Relaxed crystal structures

GaAlAs2 (Pna21), relaxed in r2SCAN+rVV10:
{"group": "Pna2_1", "cell": {"a": 6.904, "b": 7.978, "c": 6.572}, "sites": [["Ga", "4a", 0.0831, 0.1251, 0], ["Al", "4a", 0.0839, 0.6247, -0.0007], ["As", "4a", 0.0826, 0.125, 0.3737], ["As", "4a", 0.0836, 0.6252, 0.3733]]}

GaAlAs2 (P41212), relaxed in r2SCAN+rVV10:
{"group": "P4_12_12", "cell": {"a": 6.888, "c": 8.022}, "sites": [["Ga", "4a", 0.1742, 0.1742, 0], ["Al", "4a", 0.8265, 0.8265, 0], ["As", "8b", 0.1848, 0.8147, 0.0001]]}

GaAlAs2 (Pca21), relaxed in r2SCAN+rVV10:
{"group": "Pca2_1", "cell": {"a": 6.913, "b": 7.99, "c": 13.103}, "sites": [["Ga", "4a", 0.9166, 0.875, 0], ["Ga", "4a", 0.2499, 0.3751, 0.2508], ["Al", "4a", 0.9169, 0.3748, 0.0003], ["Al", "4a", 0.2498, 0.8749, 0.2501], ["As", "4a", 0.916, 0.8747, 0.1877], ["As", "4a", 0.9169, 0.3753, 0.188], ["As", "4a", 0.2498, 0.3751, 0.4374], ["As", "4a", 0.2498, 0.8751, 0.4369]]}

TlGaTe2 (C2/c), relaxed in r2SCAN+rVV10:
{"group": "C2/c", "cell": {"a": 11.609, "b": 11.666, "c": 15.729, "beta": 95.76}, "sites": [["Tl", "8f", 0.5096, 0.14, 0.1061], ["Tl", "8f", 0.2418, 0.1112, 0.6249], ["Ga", "8f", 0.3924, 0.2132, 0.85], ["Ga", "8f", 0.1409, 0.0404, 0.3368], ["Te", "4e", 0, 0.8969, 0.25], ["Te", "4e", 0, 0.4211, 0.25], ["Te", "8f", 0.2126, 0.4276, 0.0535], ["Te", "8f", 0.2629, 0.1553, 0.233], ["Te", "8f", 0.4565, 0.3317, 0.5538]]}
